Relaxed point defects in ZnSiAs2 (I-42d)

Each is one defect in a periodic cell, named by the atoms that it adds and removes. Nearby atoms may have rearranged, and its site needn't be the most stable one. Unless it was free, the lattice is the bulk crystal's, which may come from another functional.

One As vacancy (As23Si12Zn12, charge -3), loosely relaxed in r2SCAN+rVV10:
47
Lattice="2.7929 -8.3787 -5.4466 2.7929 8.3787 -5.4466 8.3787 -2.7929 5.4466" pbc="T T T"
Zn 5.683 -0.003 -10.781
Zn 5.871 2.505 -8.159
Zn 5.669 -2.775 -7.99
As 7.057 -1.103 -6.947
As 4.215 1.291 -6.776
As 4.25 -4.349 -6.721
Zn 8.259 -2.705 -5.541
Si 5.599 -0.128 -5.455
Zn 2.835 -2.87 -5.365
Zn 2.826 2.808 -5.442
Si 5.633 -5.775 -5.345
As 6.969 -4.221 -4.083
As 9.875 -1.424 -4.129
As 6.931 1.365 -4.131
As 4.281 4.216 -4.076
Si 4.559 -7.386 -3.977
As 12.52 -4.243 -4.039
As 4.263 -1.438 -4.002
Zn 8.384 -0.041 -2.756
Si 5.628 2.777 -2.775
Si 5.611 -2.872 -2.697
Si 11.185 -2.809 -2.715
Zn 2.811 -0.011 -2.659
Si 11.212 2.74 -2.727
Zn 8.354 -5.643 -2.59
As 6.952 -7.244 -1.472
As 1.382 -1.506 -1.356
As 4.286 1.451 -1.374
As 9.761 1.452 -1.365
As 6.971 4.152 -1.384
As 9.804 -9.731 -1.313
As 4.223 -4.167 -1.3
As 9.827 -4.16 -1.311
As 7.01 -1.506 -1.332
Zn 5.743 -5.695 -0.067
Si 8.402 -8.302 -0.015
Si 8.413 -2.829 0.032
Si 2.853 -2.734 0.024
Si 8.37 2.804 0.006
Zn 5.554 -0.099 0.074
As 7.044 -4.194 1.399
As 9.743 -1.4 1.386
As 3.789 -1.067 1.449
As 7.056 1.385 1.383
As 9.818 -7.105 1.477
Zn 5.47 -2.613 2.694
Si 8.404 -0.014 2.762

One As vacancy (As23Si12Zn12, charge +1), relaxed in r2SCAN+rVV10:
47
Lattice="2.7929 -8.3787 -5.4466 2.7929 8.3787 -5.4466 8.3787 -2.7929 5.4466" pbc="T T T"
Zn 5.636 -2.862 -8.072
Zn 5.367 2.977 -8.029
As 7.003 -1.231 -6.893
As 4.185 1.306 -6.821
As 4.221 -4.357 -6.727
Zn 2.844 -2.786 -5.49
Zn 8.379 -2.791 -5.514
Si 5.609 0.006 -5.459
Zn 2.808 2.8 -5.432
Zn 8.39 2.772 -5.433
Si 5.604 5.575 -5.433
Si 5.526 -5.786 -5.265
As 6.885 -4.201 -4.13
As 4.27 -1.387 -4.104
As 9.829 -1.396 -4.12
As 6.908 1.402 -4.07
As 4.273 4.179 -4.068
As 12.51 -4.258 -3.997
Si 5.551 -8.231 -2.889
Si 5.607 -2.787 -2.758
Zn 8.396 -5.54 -2.75
Si 11.159 -2.791 -2.748
Zn 2.846 0.031 -2.728
Zn 8.393 0.012 -2.738
Si 5.577 2.779 -2.692
As 9.773 -9.678 -1.362
As 6.971 -7.011 -1.423
As 4.223 -4.13 -1.375
As 9.794 -4.117 -1.372
As 1.452 -1.458 -1.371
As 7.024 -1.48 -1.392
As 9.796 1.462 -1.365
As 7.002 4.114 -1.363
As 4.198 1.438 -1.299
Zn 10.975 5.391 -0.15
Si 8.343 -8.372 -0.035
Si 8.399 -2.791 -0.009
Zn 5.642 -0.036 -0.029
Si 8.389 2.768 0.004
As 9.681 -6.928 1.285
As 7.038 -4.163 1.349
As 4.119 -1.354 1.344
As 9.73 -1.402 1.364
As 7.057 1.387 1.368
Si 8.366 -5.553 2.723
Zn 5.574 -2.775 2.72
Si 8.413 -0.002 2.719

One As vacancy (As23Si12Zn12, charge -1), loosely relaxed in r2SCAN+rVV10:
47
Lattice="2.7929 -8.3787 -5.4466 2.7929 8.3787 -5.4466 8.3787 -2.7929 5.4466" pbc="T T T"
Zn 5.533 -2.694 -8.327
Si 8.096 -0.041 -8.286
Zn 5.343 2.891 -8.014
As 4.177 -4.181 -6.99
As 6.944 -1.447 -6.774
As 4.145 1.215 -6.811
Si 5.364 -5.678 -5.617
Si 5.581 -0.08 -5.454
Si 11.128 -0.057 -5.47
Zn 8.328 -2.927 -5.425
Zn 2.797 2.774 -5.442
Zn 3.96 -7.561 -4.907
As 12.563 -4.012 -4.269
As 6.771 -4.351 -4.154
As 4.212 -1.441 -4.102
As 9.784 -1.446 -4.09
As 6.911 1.366 -4.118
As 4.277 4.192 -4.118
Zn 8.299 -5.657 -2.769
Si 5.568 -2.859 -2.795
Si 11.133 -2.879 -2.794
Si 5.604 2.789 -2.766
Zn 2.783 -0.023 -2.737
Zn 8.363 -0.011 -2.724
As 6.908 -7.169 -1.465
As 4.22 -4.183 -1.38
As 9.702 -4.164 -1.407
As 6.93 -1.497 -1.39
As 4.175 1.496 -1.437
As 9.789 1.467 -1.368
As 7.015 4.095 -1.373
As 1.436 -1.358 -1.193
As 10 -9.733 -1.12
Zn 11.168 -5.612 -0.087
Zn 5.654 -5.666 -0.014
Si 2.856 -2.803 0.003
Si 8.353 -2.802 -0.024
Zn 5.503 -0.005 -0.037
Si 8.419 2.801 0.023
As 9.667 -6.951 1.322
As 7.016 1.38 1.3
As 7.031 -4.175 1.384
As 4.127 -1.394 1.443
As 9.68 -1.406 1.353
Si 8.313 0.005 2.706
Si 8.407 -5.493 2.811
Zn 5.701 -2.728 2.874

One Zn vacancy (As24Si12Zn11, charge -2), loosely relaxed in r2SCAN+rVV10:
47
Lattice="2.7929 -8.3787 -5.4466 2.7929 8.3787 -5.4466 8.3787 -2.7929 5.4466" pbc="T T T"
Zn 5.531 -2.716 -8.255
As 4.206 -4.24 -6.849
As 6.977 -1.316 -6.831
As 4.181 1.321 -6.836
Zn 8.388 -2.783 -5.471
Si 5.565 -0.005 -5.461
Si 5.543 -5.599 -5.431
Zn 2.8 -2.816 -5.443
Zn 2.796 2.781 -5.439
As 4.18 -7.14 -4.279
As 12.583 -4.041 -4.251
As 6.913 -4.184 -4.104
As 4.238 -1.392 -4.061
As 9.837 -1.391 -4.084
As 6.901 1.394 -4.088
As 4.266 4.195 -4.084
Si 5.561 -8.336 -2.783
Zn 2.856 -5.677 -2.828
Si 11.188 -2.842 -2.778
Zn 8.368 -5.584 -2.72
Si 5.582 -2.811 -2.731
Zn 8.373 0.002 -2.717
Si 5.583 2.794 -2.72
Zn 2.716 -0.056 -2.634
As 6.978 -7.062 -1.364
As 4.189 -4.162 -1.387
As 9.777 -4.12 -1.357
As 6.978 -1.481 -1.352
As 4.171 1.477 -1.36
As 9.769 1.467 -1.354
As 7.011 4.113 -1.367
As 9.918 -9.773 -1.195
As 1.28 -1.41 -1.182
Si 8.403 -8.407 -0.037
Zn 5.608 -5.581 0.016
Si 2.794 -2.79 -0.033
Si 8.385 -2.799 0.019
Zn 5.567 0.002 0.008
Si 8.411 2.819 0.041
As 9.707 -6.999 1.368
As 7.073 -4.201 1.397
As 4.14 -1.418 1.39
As 9.703 -1.392 1.392
As 7.05 1.399 1.359
Si 8.442 -5.582 2.773
Zn 5.675 -2.73 2.799
Si 8.325 -0.016 2.761

One Si vacancy (As24Si11Zn12, charge -4), relaxed in r2SCAN+rVV10:
47
Lattice="2.7929 -8.3787 -5.4466 2.7929 8.3787 -5.4466 8.3787 -2.7929 5.4466" pbc="T T T"
Zn 5.598 -0.008 -10.838
Zn 5.726 -2.68 -8.102
Si 8.375 -0.132 -8.146
Zn 5.455 2.68 -8.062
As 4.215 -4.225 -6.81
As 6.881 -1.098 -6.71
As 4.248 1.14 -6.656
Zn 8.247 -2.694 -5.556
Si 5.585 -5.613 -5.456
Si 11.134 -0.002 -5.451
Zn 2.872 2.752 -5.541
Si 5.607 5.538 -5.463
Zn 2.859 -2.724 -5.329
Zn 8.301 2.671 -5.303
As 4.463 -1.324 -4.215
As 6.685 1.274 -4.208
As 6.883 -4.18 -4.091
As 9.764 -1.381 -4.126
As 4.267 4.19 -4.066
As 4.289 -6.996 -4.037
As 12.461 -4.151 -4.015
Si 5.453 -2.804 -2.763
Zn 2.905 -0.121 -2.824
Zn 8.286 0.131 -2.834
Si 5.701 2.772 -2.778
Zn 8.363 -5.568 -2.723
Si 11.167 -2.63 -2.679
Si 11.182 2.781 -2.713
Zn 8.373 5.572 -2.724
As 9.789 -9.702 -1.357
As 6.966 -7.057 -1.38
As 9.802 -4.114 -1.376
As 1.418 -1.456 -1.354
As 6.991 -1.504 -1.435
As 4.201 1.485 -1.414
As 4.193 -4.219 -1.332
As 9.76 1.472 -1.349
As 6.952 4.168 -1.309
Zn 5.626 0.002 -0.086
Si 8.378 -2.796 -0.033
Si 8.394 2.847 0.003
As 4.178 -1.401 1.291
As 9.707 -6.998 1.359
As 7.064 -4.21 1.355
As 9.732 -1.411 1.354
As 7.068 1.403 1.352
Si 8.419 -0.002 2.718

One interstitial Zn atom (As24Si12Zn13, charge +2), relaxed in r2SCAN+rVV10:
49
Lattice="2.7929 -8.3787 -5.4466 2.7929 8.3787 -5.4466 8.3787 -2.7929 5.4466" pbc="T T T"
Zn 5.601 -0.015 -10.867
Zn 5.582 -2.798 -8.176
Zn 5.573 2.804 -8.169
As 4.154 -4.216 -6.813
As 6.973 -1.334 -6.834
As 4.203 1.308 -6.822
Zn 8.369 -2.738 -5.453
Si 5.592 -0.012 -5.468
Zn 2.824 2.758 -5.456
Si 5.477 -5.561 -5.447
Si 11.167 0.015 -5.432
Zn 8.382 -5.583 -5.338
As 4.235 -6.987 -4.065
As 12.516 -4.182 -4.069
As 6.82 -4.139 -4.071
As 4.275 -1.41 -4.099
As 9.844 -1.401 -4.089
As 6.936 1.38 -4.126
As 4.238 4.203 -4.107
Zn 2.729 -0.112 -2.784
Zn 8.389 0.009 -2.751
Si 5.587 2.785 -2.838
Si 5.58 -8.369 -2.722
Zn 8.387 -5.58 -2.67
Si 11.168 -2.795 -2.732
Si 5.542 -2.733 -2.64
As 6.987 -7.055 -1.365
As 9.764 -4.094 -1.356
As 7.013 -1.438 -1.36
As 9.822 1.419 -1.386
As 4.134 1.486 -1.407
As 7.039 4.094 -1.411
As 9.774 -9.716 -1.303
As 4.181 -4.13 -1.345
As 1.381 -1.477 -1.343
Zn 5.608 -5.575 -0.006
Zn 11.135 -5.569 0.013
Si 2.789 -2.795 -0.008
Si 8.365 -2.787 0.02
Zn 5.597 -0.04 0.012
Si 8.498 2.763 -0.019
As 9.71 -6.974 1.369
As 7.043 -4.194 1.374
As 4.098 -1.379 1.36
As 9.72 -1.391 1.368
As 7.156 1.353 1.372
Si 8.385 -5.59 2.718
Zn 5.656 -2.68 2.655
Si 8.412 -0.072 2.802

One interstitial Si atom (As24Si13Zn12, charge +4), loosely relaxed in r2SCAN+rVV10:
49
Lattice="2.7929 -8.3787 -5.4466 2.7929 8.3787 -5.4466 8.3787 -2.7929 5.4466" pbc="T T T"
Zn 5.6 -0.026 -10.858
Zn 5.59 -2.821 -8.198
Zn 5.551 2.815 -8.168
As 6.947 -1.314 -6.874
As 4.12 -4.182 -6.832
As 4.199 1.311 -6.816
Si 5.396 -5.553 -5.467
Zn 8.372 -2.604 -5.471
Si 5.602 0 -5.477
Zn 2.827 2.748 -5.458
Si 5.574 5.564 -5.474
Si 8.387 -5.57 -5.257
As 6.808 -4.112 -4.189
As 4.206 -6.977 -4.063
As 12.521 -4.185 -4.052
As 4.318 -1.42 -4.097
As 9.862 -1.376 -4.076
As 6.964 1.375 -4.149
As 4.236 4.191 -4.12
Si 5.605 2.778 -2.891
Zn 2.716 -0.162 -2.807
Zn 8.396 0.024 -2.756
Si 5.561 -8.349 -2.74
Si 11.174 -2.787 -2.731
Zn 8.393 -5.579 -2.646
Si 5.54 -2.718 -2.588
As 6.983 -7.055 -1.389
As 9.765 -4.085 -1.364
As 7.061 -1.458 -1.37
As 9.851 1.405 -1.4
As 9.752 -9.725 -1.268
As 4.186 -4.149 -1.348
As 1.379 -1.472 -1.333
As 4.205 1.559 -1.325
As 6.998 4.021 -1.331
Si 8.373 -8.337 0.018
Zn 5.628 -5.566 -0.018
Zn 11.123 -5.551 0.037
Zn 5.585 -0.187 0.012
Si 8.569 2.745 -0.023
Si 8.363 -2.802 0.054
As 7.153 1.308 1.263
As 9.708 -6.959 1.373
As 7.023 -4.206 1.397
As 4.052 -1.412 1.38
As 9.718 -1.37 1.387
Zn 5.674 -2.633 2.636
Si 8.394 -5.582 2.722
Si 8.401 -0.105 2.86

One interstitial Si atom (As24Si13Zn12, charge +2), loosely relaxed in r2SCAN+rVV10:
49
Lattice="2.7929 -8.3787 -5.4466 2.7929 8.3787 -5.4466 8.3787 -2.7929 5.4466" pbc="T T T"
Zn 5.654 -2.631 -8.017
As 4.31 1.243 -6.895
As 4.139 -4.267 -6.756
As 7.086 -1.288 -6.722
Zn 2.913 2.599 -5.6
Si 5.596 -5.587 -5.426
Zn 8.426 -2.824 -5.387
Si 5.628 -0.005 -5.409
Si 11.146 -0.002 -5.448
As 4.251 -6.979 -4.095
As 6.898 -4.168 -4.071
As 12.482 -4.169 -4.106
As 4.257 -1.38 -4.087
As 9.854 -1.398 -4.055
As 6.929 1.433 -4.065
As 4.267 4.171 -4.1
Zn 2.82 -5.547 -2.77
Si 5.595 -8.359 -2.742
Zn 8.337 -5.555 -2.701
Si 5.559 -2.786 -2.722
Si 11.152 -2.806 -2.709
Zn 2.826 0.007 -2.714
Zn 8.357 -0.027 -2.724
Si 5.576 2.761 -2.689
As 6.976 -7.048 -1.363
As 4.169 -4.12 -1.359
As 9.758 -4.117 -1.356
As 6.955 -1.454 -1.367
As 1.381 -1.443 -1.4
As 9.786 1.468 -1.398
As 6.963 4.144 -1.387
As 9.715 -9.753 -1.334
As 4.175 1.466 -1.339
Si 2.771 -2.754 -0.054
Zn 5.585 -5.57 -0.013
Zn 11.138 -5.531 0.036
Si 8.343 -2.793 -0.039
Zn 0.021 0.009 -0.014
Zn 5.556 -0.026 0.001
Si 8.325 2.791 -0.024
As 9.706 -6.99 1.34
As 7.041 -4.18 1.348
Si 10.065 1.368 1.348
As 4.09 -1.408 1.358
As 9.68 -1.418 1.381
As 6.972 1.409 1.371
Si 8.398 -5.572 2.668
Zn 5.566 -2.796 2.686
Si 8.289 -0.022 2.757

As in place of one Zn atom (As25Si12Zn11, charge +3), relaxed in r2SCAN+rVV10:
48
Lattice="2.7929 -8.3787 -5.4466 2.7929 8.3787 -5.4466 8.3787 -2.7929 5.4466" pbc="T T T"
As 5.597 -0.009 -10.881
Zn 5.664 -2.817 -8.141
Si 8.385 -0.07 -8.134
Zn 5.495 2.833 -8.13
As 4.176 -4.233 -6.815
As 6.965 -1.341 -6.763
As 4.191 1.328 -6.788
Si 5.608 -5.559 -5.528
Zn 2.809 2.81 -5.453
Zn 8.355 2.778 -5.462
Zn 8.352 -2.837 -5.427
Si 5.568 0.002 -5.425
Si 11.12 0.01 -5.377
Si 5.618 5.572 -5.379
As 6.865 -4.223 -4.053
As 4.23 -1.409 -4.084
As 9.806 -1.421 -4.079
As 6.924 1.39 -4.094
As 4.261 4.176 -4.081
As 4.269 -6.917 -4.033
As 12.477 -4.248 -4.032
Zn 2.824 0.078 -2.773
Si 11.096 2.786 -2.766
Zn 8.368 5.501 -2.752
Zn 8.374 -5.575 -2.731
Si 5.566 -2.777 -2.723
Si 11.152 -2.741 -2.699
Zn 8.358 -0.003 -2.73
Si 5.599 2.777 -2.745
As 9.737 -9.695 -1.394
As 6.998 -7.062 -1.383
As 4.162 -4.1 -1.373
As 9.775 -4.134 -1.383
As 1.452 -1.468 -1.417
As 6.977 -1.457 -1.371
As 9.78 1.441 -1.378
As 4.211 1.458 -1.368
As 6.959 4.118 -1.361
Si 8.366 2.762 -0.079
Zn 11.16 -5.566 -0.009
Si 8.385 -2.779 -0.041
Zn 5.621 0.022 -0.006
As 7.047 -4.185 1.302
As 9.72 -1.389 1.321
As 9.704 -6.951 1.355
As 4.167 -1.374 1.381
As 7.066 1.42 1.384
Si 8.447 0.012 2.678

Zn in place of one Si atom (As24Si11Zn13, charge -2), relaxed in r2SCAN+rVV10:
48
Lattice="2.7929 -8.3787 -5.4466 2.7929 8.3787 -5.4466 8.3787 -2.7929 5.4466" pbc="T T T"
Zn 5.576 -0.006 -10.861
Zn 5.648 -2.786 -8.19
Si 8.38 -0.064 -8.189
Zn 5.525 2.776 -8.173
As 7 -1.33 -6.855
As 4.205 -4.247 -6.819
As 4.153 1.326 -6.842
Si 5.588 -5.592 -5.452
Zn 8.341 -2.762 -5.49
Zn 2.823 2.764 -5.479
Zn 2.813 -2.782 -5.415
Zn 5.583 -0.002 -5.45
Si 11.137 0.006 -5.45
Zn 8.37 2.754 -5.378
Si 5.597 5.557 -5.448
As 4.268 -6.988 -4.077
As 6.903 -4.176 -4.09
As 4.25 -1.433 -4.054
As 9.789 -1.385 -4.107
As 4.279 4.152 -4.094
As 12.478 -4.173 -4.047
As 6.923 1.401 -4.038
Zn 8.365 -5.576 -2.724
Si 5.522 -2.82 -2.724
Si 11.142 -2.728 -2.727
Zn 2.81 -0.052 -2.724
Zn 8.382 0.053 -2.71
Si 5.648 2.79 -2.727
Si 11.169 2.789 -2.714
Zn 8.369 5.586 -2.72
As 9.769 -9.7 -1.35
As 6.965 -7.06 -1.383
As 9.781 -4.117 -1.364
As 6.995 -1.497 -1.392
As 4.195 1.478 -1.379
As 4.185 -4.182 -1.339
As 1.392 -1.473 -1.334
As 9.787 1.477 -1.317
As 6.98 4.141 -1.325
Si 8.383 -2.795 -0.002
Zn 5.617 0 -0.049
Si 8.385 2.818 0.008
As 9.686 -6.969 1.337
As 4.161 -1.393 1.315
As 7.06 -4.186 1.369
As 9.72 -1.398 1.37
As 7.053 1.398 1.357
Si 8.387 -0.002 2.723

Si in place of one Zn atom (As24Si13Zn11, charge +2), relaxed in r2SCAN+rVV10:
48
Lattice="2.7929 -8.3787 -5.4466 2.7929 8.3787 -5.4466 8.3787 -2.7929 5.4466" pbc="T T T"
Zn 5.635 -2.792 -8.153
Si 8.366 -0.059 -8.154
Zn 5.529 2.82 -8.157
As 4.182 -4.237 -6.821
As 6.971 -1.342 -6.765
As 4.197 1.336 -6.795
Si 5.582 -5.579 -5.504
Zn 8.354 2.778 -5.464
Zn 8.354 -2.839 -5.421
Si 5.571 0.003 -5.43
Si 11.14 -0.002 -5.401
Zn 2.812 2.81 -5.445
Si 5.593 5.59 -5.397
As 4.215 -6.992 -4.094
As 6.869 -4.226 -4.061
As 12.535 -4.172 -4.091
As 4.238 -1.405 -4.081
As 9.815 -1.414 -4.082
As 6.917 1.392 -4.086
As 4.258 4.188 -4.072
Zn 2.811 0.049 -2.754
Si 11.111 2.799 -2.752
Zn 8.372 -5.585 -2.725
Si 5.567 -2.789 -2.724
Si 11.17 -2.747 -2.714
Zn 8.362 -0.002 -2.726
Si 5.594 2.781 -2.733
Zn 8.378 5.531 -2.747
As 9.789 -9.733 -1.353
As 6.985 -7.069 -1.383
As 4.156 -4.102 -1.369
As 9.785 -4.13 -1.389
As 6.977 -1.464 -1.37
As 1.387 -1.427 -1.367
As 9.781 1.447 -1.372
As 4.199 1.459 -1.362
As 6.975 4.12 -1.36
Si 8.387 2.779 -0.051
Zn 11.166 -5.57 -0.007
Si 8.389 -2.786 -0.037
Si 0.003 -0.004 -0.004
Zn 5.617 0.02 0.001
As 7.044 -4.188 1.307
As 9.723 -1.394 1.328
As 9.702 -6.953 1.359
As 4.152 -1.379 1.374
As 7.074 1.414 1.381
Si 8.433 -0.002 2.694
